Relaxed surfaces of Ba4Ag2O (P21/m)

Miller indices refer to the conventional cell with roughly a = 7.9 Å, b = 8.1 Å, c = 9.4 Å, beta = 107.0°. A slab's termination, or an adsorbate's site, needn't be the most stable one. Unless it was free, the lattice is the bulk crystal's, which may come from another functional.

A (011) slab with C added as an adsorbate (8 Ag, 16 Ba, 1 C and 4 O atoms), relaxed in RPBE with the first 14 atoms held:
29
Lattice="7.9309 0 0 2.7781 12.3464 0 0 0 25.9147" pbc="T T F"
Ba 9.107 7.538 6.782
Ba 3.316 4.012 7.108
Ba 4.989 10.416 7.075
Ag 0.903 1.486 7.154
Ag 5.626 6.972 7.613
O 1.713 5.59 8.141
Ba 5.693 0.086 8.305
O 6.387 11.187 8.947
Ba 7.584 4.506 9.288
Ag 2.535 9.888 9.565
Ba 3.221 6.514 10.105
Ba 2.07 0.404 10.268
Ba 7.023 9.169 10.408
Ag 4.366 3.141 10.51
Ag 8.592 6.721 12.492
Ba 6.077 1.065 13.107
Ba 2.628 9.51 13.334
Ba 2.141 3.78 13.352
Ag 2.584 0.352 13.829
Ba 5.812 6.024 14.327
C 8.369 7.805 14.34
O 9.44 11.455 14.568
Ba 7.286 10.066 15.226
O 3.539 4.773 15.261
Ag 7.541 3.306 15.844
Ba 1.725 6.436 16.232
Ba 2.951 12.234 16.342
Ag 4.194 8.873 16.588
Ba 4.035 2.999 16.743

A (011) slab with C added as an adsorbate (8 Ag, 16 Ba, 1 C and 4 O atoms), relaxed in RPBE with the first 14 atoms held:
29
Lattice="7.9309 0 0 2.7781 12.3464 0 0 0 25.9147" pbc="T T F"
Ba 9.107 7.538 6.782
Ba 3.316 4.012 7.108
Ba 4.989 10.416 7.075
Ag 0.903 1.486 7.154
Ag 5.626 6.972 7.613
O 1.713 5.59 8.141
Ba 5.693 0.086 8.305
O 6.387 11.187 8.947
Ba 7.584 4.506 9.288
Ag 2.535 9.888 9.565
Ba 3.221 6.514 10.105
Ba 2.07 0.404 10.268
Ba 7.023 9.169 10.408
Ag 4.366 3.141 10.51
Ag 8.733 6.677 12.639
Ba 6.131 1.074 13.236
Ba 2.933 9.625 13.224
Ba 2.16 3.579 13.508
Ag 2.345 0.143 13.607
Ba 5.563 5.808 14.274
O 9.497 11.117 14.465
O 3.512 4.772 15.366
Ba 7.386 11.11 15.676
C 5.829 1.434 15.949
Ag 7.3 3.221 15.877
Ba 1.815 6.282 16.222
Ag 4.519 8.724 16.333
Ba 2.868 12.318 16.35
Ba 4.206 3.016 17.15

A (011) slab with C added as an adsorbate (8 Ag, 16 Ba, 1 C and 4 O atoms), relaxed in RPBE with the first 14 atoms held:
29
Lattice="7.9309 0 0 2.7781 12.3464 0 0 0 25.9147" pbc="T T F"
Ba 9.107 7.538 6.782
Ba 3.316 4.012 7.108
Ba 4.989 10.416 7.075
Ag 0.903 1.486 7.154
Ag 5.626 6.972 7.613
O 1.713 5.59 8.141
Ba 5.693 0.086 8.305
O 6.387 11.187 8.947
Ba 7.584 4.506 9.288
Ag 2.535 9.888 9.565
Ba 3.221 6.514 10.105
Ba 2.07 0.404 10.268
Ba 7.023 9.169 10.408
Ag 4.366 3.141 10.51
Ag 8.919 6.719 12.76
Ba 2.909 9.812 13.208
Ba 6.007 1.208 13.356
Ag 5.719 11.972 13.402
Ba 2.395 3.288 13.595
Ba 5.701 5.898 14.214
O 9.766 11.581 14.635
C 3.607 0.914 15.138
O 3.756 4.718 15.331
Ba 7.683 10.819 15.817
Ag 7.76 3.449 15.959
Ba 0.991 0.084 16.165
Ba 2.105 6.27 16.213
Ag 4.558 8.832 16.219
Ba 4.358 2.768 16.875

A (011) slab with CO added as an adsorbate (8 Ag, 16 Ba, 1 C and 5 O atoms), relaxed in RPBE with the first 14 atoms held:
30
Lattice="7.9309 0 0 2.7781 12.3464 0 0 0 25.9147" pbc="T T F"
Ba 9.107 7.538 6.782
Ba 3.316 4.012 7.108
Ba 4.989 10.416 7.075
Ag 0.903 1.486 7.154
Ag 5.626 6.972 7.613
O 1.713 5.59 8.141
Ba 5.693 0.086 8.305
O 6.387 11.187 8.947
Ba 7.584 4.506 9.288
Ag 2.535 9.888 9.565
Ba 3.221 6.514 10.105
Ba 2.07 0.404 10.268
Ba 7.023 9.169 10.408
Ag 4.366 3.141 10.51
Ag 8.704 6.926 12.887
Ba 6.067 0.853 12.969
Ba 3.08 9.676 13.233
Ba 1.925 3.556 13.278
Ag 2.634 0.134 13.827
Ba 5.436 5.518 14.15
O 9.453 11.243 14.474
O 3.396 4.424 15.224
Ba 7.458 9.966 15.2
Ag 7.34 3.057 15.702
Ba 1.73 5.804 16.416
Ag 4.103 8.562 16.375
Ba 3.002 12.24 16.396
Ba 3.892 2.407 16.611
C 0.973 2.595 17.269
O 1.611 3.467 17.906

A (011) slab (8 Ag, 16 Ba and 4 O atoms), relaxed in RPBE with the first 14 atoms held:
28
Lattice="7.9309 0 0 2.7781 12.3464 0 0 0 25.9147" pbc="T T F"
Ba 9.107 7.538 6.782
Ba 3.316 4.012 7.108
Ba 4.989 10.416 7.075
Ag 0.903 1.486 7.154
Ag 5.626 6.972 7.613
O 1.713 5.59 8.141
Ba 5.693 0.086 8.305
O 6.387 11.187 8.947
Ba 7.584 4.506 9.288
Ag 2.535 9.888 9.565
Ba 3.221 6.514 10.105
Ba 2.07 0.404 10.268
Ba 7.023 9.169 10.408
Ag 4.366 3.141 10.51
Ag 8.713 6.944 12.899
Ba 6.064 0.92 13.01
Ba 3.075 9.674 13.151
Ba 1.932 3.578 13.309
Ag 2.605 0.208 13.852
Ba 5.501 5.576 14.136
O 9.465 11.243 14.47
Ba 7.374 9.994 15.087
O 3.438 4.494 15.279
Ag 7.457 3.102 15.8
Ba 1.836 6.074 16.309
Ag 4.242 8.603 16.271
Ba 2.924 12.007 16.346
Ba 3.968 2.54 16.633
